Relaxed surfaces of YPd5Tl (Cmmm)

Miller indices refer to the conventional cell with roughly a = 4.2 Å, b = 28.4 Å, c = 4.0 Å. A slab's termination, or an adsorbate's site, needn't be the most stable one. Unless it was free, the lattice is the bulk crystal's, which may come from another functional.

A (010) slab (10 Pd, 2 Tl and 2 Y atoms), relaxed in RPBE:
14
Lattice="4.1418 0 0 0 4.1785 0 0 0 27.9775" pbc="T T F"
Tl 0 2.089 7.653
Pd 2.071 0 7.921
Pd 0 0 9.835
Pd 2.071 2.089 9.83
Pd 2.071 0 11.879
Y 0 2.089 11.914
Pd 0 0 13.989
Pd 2.071 2.089 13.989
Pd 2.071 0 16.098
Y 0 2.089 16.063
Pd 0 0 18.143
Pd 2.071 2.089 18.147
Pd 2.071 0 20.056
Tl 0 2.089 20.325

A (010) slab with O added as an adsorbate (1 O, 40 Pd, 8 Tl and 8 Y atoms), relaxed in RPBE with the first 32 atoms held:
57
Lattice="0 8.357 0 -8.2835 -4.1785 0 0 0 27.9775" pbc="T T F"
Tl -4.142 -2.089 6.403
Tl -4.142 2.089 6.403
Tl 0 2.089 6.403
Tl 0 6.268 6.403
Pd -6.213 0 6.671
Pd -2.071 0 6.671
Pd -6.213 4.178 6.671
Pd -2.071 4.178 6.671
Pd -6.213 -2.089 8.58
Pd -4.142 0 8.585
Pd 0 0 8.585
Pd -6.213 2.089 8.58
Pd -2.071 2.089 8.58
Pd -4.142 4.178 8.585
Pd 0 4.178 8.585
Pd -2.071 6.268 8.58
Pd -6.213 0 10.629
Pd -2.071 0 10.629
Pd -6.213 4.178 10.629
Pd -2.071 4.178 10.629
Y -4.142 -2.089 10.664
Y -4.142 2.089 10.664
Y 0 2.089 10.664
Y 0 6.268 10.664
Pd -6.213 -2.089 12.739
Pd -4.142 0 12.739
Pd 0 0 12.739
Pd -6.213 2.089 12.739
Pd -2.071 2.089 12.739
Pd -4.142 4.178 12.739
Pd 0 4.178 12.739
Pd -2.071 6.268 12.739
Y -4.142 -2.089 14.831
Pd -6.205 0 14.831
Pd -2.072 0 14.83
Y -4.142 2.089 14.831
Y 0 2.091 14.838
Pd -6.211 4.178 14.83
Pd -2.079 4.178 14.831
Y 0 6.266 14.838
Pd -6.218 -2.086 16.897
Pd -4.121 0 16.895
Pd 0 0 16.868
Pd -6.218 2.086 16.897
Pd -2.065 2.093 16.897
Pd -4.163 4.178 16.895
Pd 0 4.178 16.893
Pd -2.065 6.264 16.897
Pd -6.145 0 18.795
Pd -2.093 0 18.782
Pd -6.19 4.178 18.782
Pd -2.139 4.178 18.795
Tl -4.142 -2.089 19.084
Tl -4.142 2.089 19.084
Tl 0 2.284 19.276
Tl 0 6.073 19.276
O 0 0 19.744

A (010) slab with O added as an adsorbate (1 O, 40 Pd, 8 Tl and 8 Y atoms), relaxed in RPBE with the first 32 atoms held:
57
Lattice="0 8.357 0 -8.2835 -4.1785 0 0 0 27.9775" pbc="T T F"
Tl -4.142 -2.089 6.403
Tl -4.142 2.089 6.403
Tl 0 2.089 6.403
Tl 0 6.268 6.403
Pd -6.213 0 6.671
Pd -2.071 0 6.671
Pd -6.213 4.178 6.671
Pd -2.071 4.178 6.671
Pd -6.213 -2.089 8.58
Pd -4.142 0 8.585
Pd 0 0 8.585
Pd -6.213 2.089 8.58
Pd -2.071 2.089 8.58
Pd -4.142 4.178 8.585
Pd 0 4.178 8.585
Pd -2.071 6.268 8.58
Pd -6.213 0 10.629
Pd -2.071 0 10.629
Pd -6.213 4.178 10.629
Pd -2.071 4.178 10.629
Y -4.142 -2.089 10.664
Y -4.142 2.089 10.664
Y 0 2.089 10.664
Y 0 6.268 10.664
Pd -6.213 -2.089 12.739
Pd -4.142 0 12.739
Pd 0 0 12.739
Pd -6.213 2.089 12.739
Pd -2.071 2.089 12.739
Pd -4.142 4.178 12.739
Pd 0 4.178 12.739
Pd -2.071 6.268 12.739
Y -8.282 -2.087 14.844
Y -4.145 -2.076 14.829
Pd -6.212 0.003 14.833
Pd -2.065 0.001 14.844
Y -8.282 2.089 14.844
Y -4.143 2.079 14.829
Pd -6.205 4.179 14.837
Pd -2.069 4.181 14.809
Pd -6.232 -2.083 16.911
Pd -4.165 0.003 16.889
Pd -6.233 2.085 16.91
Pd -2.075 2.091 16.897
Pd -8.28 4.178 16.9
Pd -4.114 4.179 16.861
Pd -0.023 4.18 16.895
Pd -2.077 6.271 16.895
Pd -6.254 0.009 18.806
Pd -2.132 0.001 18.782
Pd -6.034 4.175 18.751
Pd -2.115 4.188 18.8
Tl -4.148 -2.05 19.097
Tl -4.138 2.056 19.096
Tl -0.072 2.132 19.26
Tl -0.072 6.234 19.253
O -7.697 4.186 20.003
